Computed properties of KLi2Cu3P2 (R-3m)

This crystal was built from KNa2Cu3P2 (R-3m; itself a constructed crystal) by replacing Na by Li.

Method
The geometry is from r2SCAN (500 eV cutoff) under symmetry constraints. Values from the hybrid HSE06, PBEsol and the machine-learned potential PET-OMAD-S follow a separate relaxation.

Computing times, on virtual CPUs of a shared Intel Xeon server
Method | k-points | One run
r2SCAN | 8×8×8 | 3.6 min on 1 CPU
PBEsol | 8×8×8 | 93 s on 1 CPU
r2SCAN+rVV10 | 8×8×8 | 1.9 min on 1 CPU
HSE06 | 8×8×8 | 2.1 min on 8 CPUs
PET-OMAD-S | n/a | under 1 s on 1 CPU
One run is the wall time to compute the 8-atom cell from scratch, at fixed geometry with those k-points, plus any analysis of its bands, orbitals and charges, which differs between methods.

The formation energy's elemental references include orthorhombic P.

Structure
The crystal is trigonal (R-3m). Its primitive cell in JSON:
{"lattice_angstrom": [[5.0593, 0.0, 0.0], [-2.5297, -4.3815, 0.0], [0.0, 2.921, -6.3229]], "species": ["Li", "Li", "P", "P", "K", "Cu", "Cu", "Cu"], "fractional": [[0.5871, 0.1743, 0.7614], [0.4129, 0.8257, 0.2386], [0.7439, 0.4877, 0.2316], [0.2561, 0.5123, 0.7684], [0.0, 0.0, 0.0], [0.0, 0.0, 0.5], [0.0, 0.5, 0.5], [0.5, 0.5, 0.5]]}

Properties
Property | r2SCAN | HSE06 | PBEsol | PET-OMAD-S
Band gap (eV) | 0.33 | 0.97 | 0.10 | n/a
Formation energy (eV/atom) | −0.445 | −0.434 | −0.369 | −0.371
Volume per atom (Å³) | 17.52 | 17.91 | 17.00 | 16.94
Bulk modulus (GPa) | n/a | n/a | 43 | 42
Harmonic-mean electron mass (m_e) | 0.106 | n/a | n/a | n/a
Harmonic-mean hole mass (m_e) | 0.16 | 0.28 | n/a | n/a

In r2SCAN the gap is direct; the valence edge is mainly P p and Cu d.

Stability
At 0 K, r2SCAN finds no imaginary vibration at the zone centre.